Relaxed surfaces of TmZnAlGe2 (P3m1)

Miller indices refer to the conventional cell with roughly a = 4.2 Å, c = 6.7 Å. A slab's termination, or an adsorbate's site, needn't be the most stable one. Unless it was free, the lattice is the bulk crystal's, which may come from another functional.

A (10-11) slab with OH added as an adsorbate (6 Al, 12 Ge, 1 H, 1 O, 6 Tm and 6 Zn atoms), relaxed in RPBE with the first 14 atoms held:
32
Lattice="2.1082 7.7426 0 -8.4328 0 0 0 0 23.695" pbc="T T F"
Zn -6.324 1.518 6.905
Zn -2.108 1.518 6.905
Ge -4.216 0.233 7.043
Ge 0 0.233 7.043
Ge -6.325 3.97 7.564
Ge -2.109 3.97 7.564
Tm -4.216 6.028 7.552
Tm 0 6.028 7.552
Al -4.217 2.673 8.357
Al -0.001 2.673 8.357
Zn -6.325 7.525 9.62
Zn -2.108 7.525 9.62
Ge -4.216 6.316 10.354
Ge 0 6.316 10.354
Tm -6.326 4.287 10.679
Tm -2.107 4.289 10.671
Ge -4.213 2.17 10.873
Ge -0.002 2.172 10.868
Al -6.324 0.83 11.617
Al -2.106 0.831 11.618
Zn -4.255 5.685 12.84
Zn 0.036 5.685 12.84
Tm -4.241 2.491 13.706
Tm 0.02 2.507 13.692
Ge -6.324 4.514 13.78
Ge -2.112 4.509 13.829
Ge -6.368 0.486 14.19
Ge -2.075 0.516 14.193
Al -2.106 6.941 14.272
Al -6.347 6.8 14.934
O -6.372 6.831 16.68
H -6.198 6.015 17.169

A (10-11) slab with OH added as an adsorbate (6 Al, 12 Ge, 1 H, 1 O, 6 Tm and 6 Zn atoms), relaxed in RPBE with the first 14 atoms held:
32
Lattice="2.1082 7.7426 0 -8.4328 0 0 0 0 23.695" pbc="T T F"
Zn -6.324 1.518 6.905
Zn -2.108 1.518 6.905
Ge -4.216 0.233 7.043
Ge 0 0.233 7.043
Ge -6.325 3.97 7.564
Ge -2.109 3.97 7.564
Tm -4.216 6.028 7.552
Tm 0 6.028 7.552
Al -4.217 2.673 8.357
Al -0.001 2.673 8.357
Zn -6.325 7.525 9.62
Zn -2.108 7.525 9.62
Ge -4.216 6.316 10.354
Ge 0 6.316 10.354
Tm -6.308 4.253 10.646
Tm -2.123 4.249 10.652
Ge -4.218 2.192 10.942
Ge 0.003 2.156 10.879
Al -6.297 0.829 11.637
Al -2.134 0.834 11.629
Zn -4.219 5.52 12.776
Zn 0.006 5.625 12.757
Tm 0.003 2.473 13.698
Ge -6.365 4.502 13.79
Ge -2.065 4.511 13.793
Ge -6.342 0.502 14.225
Ge -2.09 0.512 14.219
Al -2.106 6.898 14.296
Tm -4.216 2.591 14.412
Al -6.327 6.877 14.352
O -4.205 2.779 16.373
H -4.176 2.97 17.315

A (10-11) slab (6 Al, 12 Ge, 6 Tm and 6 Zn atoms), relaxed in RPBE with the first 14 atoms held:
30
Lattice="2.1082 7.7426 0 -8.4328 0 0 0 0 23.695" pbc="T T F"
Zn -6.324 1.518 6.905
Zn -2.108 1.518 6.905
Ge -4.216 0.233 7.043
Ge 0 0.233 7.043
Ge -6.325 3.97 7.564
Ge -2.109 3.97 7.564
Tm -4.216 6.028 7.552
Tm 0 6.028 7.552
Al -4.217 2.673 8.357
Al -0.001 2.673 8.357
Zn -6.325 7.525 9.62
Zn -2.108 7.525 9.62
Ge -4.216 6.316 10.354
Ge 0 6.316 10.354
Tm -6.324 4.269 10.634
Tm -2.109 4.269 10.634
Ge -4.217 2.158 10.865
Ge 0 2.158 10.865
Al -6.326 0.83 11.618
Al -2.109 0.831 11.618
Zn -4.217 5.49 12.759
Zn 0 5.489 12.759
Tm -4.218 2.463 13.664
Tm -0.001 2.462 13.664
Ge -6.326 4.474 13.86
Ge -2.109 4.475 13.861
Al -6.327 6.909 14.129
Al -2.11 6.91 14.128
Ge -6.326 0.53 14.245
Ge -2.11 0.531 14.244
